Relaxed point defects in CuVO3 (R-3)

Each is one defect in a periodic cell, named by the atoms that it adds and removes. Nearby atoms may have rearranged, and its site needn't be the most stable one. Unless it was free, the lattice is the bulk crystal's, which may come from another functional.

In in place of one V atom (Cu16InO48V15, charge -2), relaxed in r2SCAN:
80
Lattice="-4.9287 -8.5367 0 -9.8574 0 0 -4.9287 -2.8456 -9.3726" pbc="T T T"
V -14.785 -8.538 -9.074
V -9.831 -8.535 -9.08
V -12.327 -4.293 -9.078
V -7.404 -4.246 -9.075
O -8.913 -9.857 -8.294
O -13.836 -9.828 -8.285
O -16.377 -8.706 -8.287
O -11.438 -8.673 -8.308
O -14.132 -7.07 -8.295
O -9.175 -7.065 -8.302
O -11.387 -5.588 -8.291
O -6.483 -5.572 -8.307
O -13.934 -4.428 -8.29
O -8.999 -4.412 -8.292
O -11.645 -2.827 -8.314
O -6.715 -2.789 -8.295
Cu -12.311 -7.124 -7.376
Cu -7.386 -7.104 -7.375
Cu -9.863 -2.838 -7.379
Cu -4.924 -2.845 -7.34
Cu -17.249 -9.973 -6.69
Cu -12.326 -9.95 -6.688
Cu -14.796 -5.693 -6.692
Cu -9.864 -5.697 -6.687
O -15.468 -9.985 -5.781
O -10.516 -9.916 -5.81
O -13.192 -8.394 -5.783
O -8.229 -8.353 -5.806
O -15.703 -7.221 -5.784
O -10.78 -7.229 -5.765
O -12.976 -5.772 -5.801
O -8.074 -5.725 -5.758
O -5.882 -4.15 -5.816
O -10.722 -4.12 -5.768
O -13.192 -3.019 -5.82
O -8.367 -2.947 -5.802
V -14.791 -8.535 -4.991
V -9.804 -8.528 -4.984
V -12.336 -4.321 -4.987
V -7.435 -4.227 -4.983
V -12.302 -7.141 -4.414
V -7.385 -7.078 -4.415
V -9.895 -2.854 -4.413
In -4.934 -2.848 -4.265
O -11.571 -5.727 -3.663
O -9.038 -4.184 -3.651
O -11.413 -8.446 -3.632
O -6.447 -8.392 -3.628
O -13.905 -7.293 -3.625
O -8.965 -7.162 -3.649
O -6.689 -5.658 -3.639
O -11.469 -2.961 -3.633
O -9.225 -1.382 -3.633
O -3.765 -4.346 -3.515
O -6.82 -3.095 -3.513
O -4.202 -1.088 -3.521
Cu -9.86 -5.691 -2.654
Cu -4.924 -5.739 -2.674
Cu -7.442 -1.394 -2.667
Cu -2.421 -1.387 -2.669
Cu -14.79 -8.539 -2.005
Cu -9.873 -8.507 -1.989
Cu -12.283 -4.272 -1.991
Cu -7.41 -4.299 -1.987
O -12.987 -8.59 -1.077
O -10.695 -6.982 -1.067
O -5.775 -6.948 -1.084
O -13.22 -5.819 -1.05
O -8.311 -5.77 -1.066
O -10.556 -4.315 -1.058
O -5.557 -4.317 -1.072
O -8.285 -2.702 -1.051
O -3.337 -2.658 -1.079
O -5.884 -1.561 -1.075
O -10.806 -1.532 -1.084
O -8.059 -8.544 -1.043
V -12.31 -7.134 -0.283
V -7.373 -7.091 -0.282
V -9.881 -2.839 -0.28
V -4.922 -2.844 -0.294

In in place of one V atom (Cu16InO48V15), relaxed in r2SCAN:
80
Lattice="-4.9287 -8.5367 0 -9.8574 0 0 -4.9287 -2.8456 -9.3726" pbc="T T T"
V -14.782 -8.553 -9.051
V -12.337 -4.302 -9.058
V -9.816 -8.521 -9.045
V -7.406 -4.236 -9.049
O -8.908 -9.866 -8.284
O -13.839 -9.832 -8.273
O -16.376 -8.715 -8.288
O -11.431 -8.675 -8.289
O -14.142 -7.075 -8.301
O -9.166 -7.064 -8.264
O -11.39 -5.587 -8.278
O -6.476 -5.562 -8.294
O -13.941 -4.435 -8.287
O -8.997 -4.403 -8.273
O -11.662 -2.829 -8.306
O -6.702 -2.777 -8.283
Cu -12.321 -7.121 -7.369
Cu -7.373 -7.112 -7.363
Cu -9.87 -2.83 -7.367
Cu -4.925 -2.857 -7.302
Cu -17.259 -9.978 -6.693
Cu -12.304 -9.959 -6.686
Cu -14.805 -5.677 -6.694
Cu -9.856 -5.701 -6.673
O -15.482 -9.992 -5.783
O -10.501 -9.921 -5.765
O -13.187 -8.408 -5.776
O -8.222 -8.361 -5.791
O -15.707 -7.213 -5.785
O -10.777 -7.238 -5.759
O -12.993 -5.781 -5.806
O -10.733 -4.12 -5.778
O -5.88 -4.133 -5.783
O -13.206 -3.027 -5.792
O -8.363 -2.933 -5.792
O -8.062 -5.719 -5.745
V -14.797 -8.537 -5.001
V -9.789 -8.516 -4.986
V -12.336 -4.344 -5.003
V -7.44 -4.213 -4.982
V -12.294 -7.172 -4.398
V -7.379 -7.056 -4.392
V -9.917 -2.854 -4.402
In -4.927 -2.844 -4.206
O -11.573 -5.74 -3.68
O -9.051 -4.185 -3.662
O -11.398 -8.456 -3.6
O -6.439 -8.379 -3.624
O -13.9 -7.311 -3.624
O -8.962 -7.15 -3.64
O -6.692 -5.639 -3.605
O -11.491 -2.986 -3.617
O -9.247 -1.388 -3.631
O -3.778 -4.379 -3.467
O -6.834 -3.082 -3.468
O -4.175 -1.079 -3.46
Cu -4.921 -5.761 -2.652
Cu -7.459 -1.393 -2.652
Cu -2.402 -1.383 -2.658
Cu -9.873 -5.669 -2.647
Cu -14.791 -8.537 -2.006
Cu -9.873 -8.502 -2.007
Cu -12.275 -4.265 -2.022
Cu -7.399 -4.313 -1.995
O -12.982 -8.603 -1.092
O -10.685 -6.998 -1.068
O -5.762 -6.933 -1.089
O -10.574 -4.318 -1.066
O -3.335 -2.655 -1.054
O -5.872 -1.562 -1.063
O -10.819 -1.528 -1.092
O -8.057 -8.526 -1.019
O -13.205 -5.817 -1.036
O -8.302 -5.758 -1.05
O -5.547 -4.311 -1.041
O -8.295 -2.71 -1.045
V -12.306 -7.148 -0.292
V -7.352 -7.076 -0.288
V -9.896 -2.845 -0.296
V -4.921 -2.833 -0.284

In in place of one V atom (Cu16InO48V15, charge -1, atomic moments summing to 1.1 μB), relaxed in r2SCAN:
80
Lattice="-4.9287 -8.5367 0 -9.8574 0 0 -4.9287 -2.8456 -9.3726" pbc="T T T"
V -14.784 -8.543 -9.067
V -9.825 -8.53 -9.071
V -12.335 -4.294 -9.073
V -7.408 -4.237 -9.068
O -8.915 -9.86 -8.295
O -13.838 -9.826 -8.283
O -16.376 -8.71 -8.29
O -11.436 -8.67 -8.306
O -14.138 -7.071 -8.302
O -9.173 -7.062 -8.293
O -11.391 -5.587 -8.291
O -6.485 -5.564 -8.307
O -13.941 -4.427 -8.293
O -9.002 -4.406 -8.29
O -11.654 -2.828 -8.31
O -6.71 -2.782 -8.297
Cu -12.318 -7.122 -7.378
Cu -7.381 -7.106 -7.377
Cu -9.865 -2.832 -7.379
Cu -4.926 -2.847 -7.325
Cu -17.253 -9.976 -6.694
Cu -12.317 -9.953 -6.692
Cu -14.8 -5.692 -6.698
Cu -9.858 -5.7 -6.688
O -15.471 -9.992 -5.785
O -10.51 -9.921 -5.791
O -13.188 -8.398 -5.783
O -8.229 -8.363 -5.803
O -15.707 -7.223 -5.791
O -10.78 -7.233 -5.77
O -12.984 -5.774 -5.801
O -8.067 -5.726 -5.759
O -10.722 -4.122 -5.78
O -5.876 -4.146 -5.806
O -13.196 -3.022 -5.802
O -8.364 -2.943 -5.801
V -14.792 -8.538 -5.001
V -9.801 -8.52 -4.992
V -12.324 -4.332 -5.001
V -7.432 -4.224 -4.989
V -12.299 -7.154 -4.409
V -7.382 -7.071 -4.411
V -9.896 -2.854 -4.412
In -4.926 -2.849 -4.24
O -8.965 -7.158 -3.651
O -11.564 -5.732 -3.675
O -9.042 -4.186 -3.659
O -11.403 -8.451 -3.62
O -6.442 -8.389 -3.631
O -13.902 -7.299 -3.627
O -6.69 -5.653 -3.633
O -11.475 -2.977 -3.627
O -9.23 -1.385 -3.633
O -3.768 -4.364 -3.482
O -6.823 -3.09 -3.502
O -4.191 -1.086 -3.484
Cu -4.927 -5.751 -2.667
Cu -7.449 -1.397 -2.661
Cu -2.408 -1.384 -2.667
Cu -9.864 -5.685 -2.65
Cu -14.79 -8.535 -2.008
Cu -9.872 -8.509 -2.008
Cu -12.279 -4.267 -2.025
Cu -7.408 -4.297 -1.995
O -12.986 -8.596 -1.089
O -10.684 -6.996 -1.076
O -5.766 -6.935 -1.097
O -8.311 -5.757 -1.067
O -10.579 -4.318 -1.064
O -5.557 -4.311 -1.068
O -8.294 -2.702 -1.053
O -3.339 -2.654 -1.077
O -5.884 -1.561 -1.076
O -10.82 -1.526 -1.099
O -8.062 -8.534 -1.04
O -13.208 -5.812 -1.049
V -12.308 -7.14 -0.289
V -7.366 -7.078 -0.291
V -9.892 -2.837 -0.291
V -4.924 -2.841 -0.294
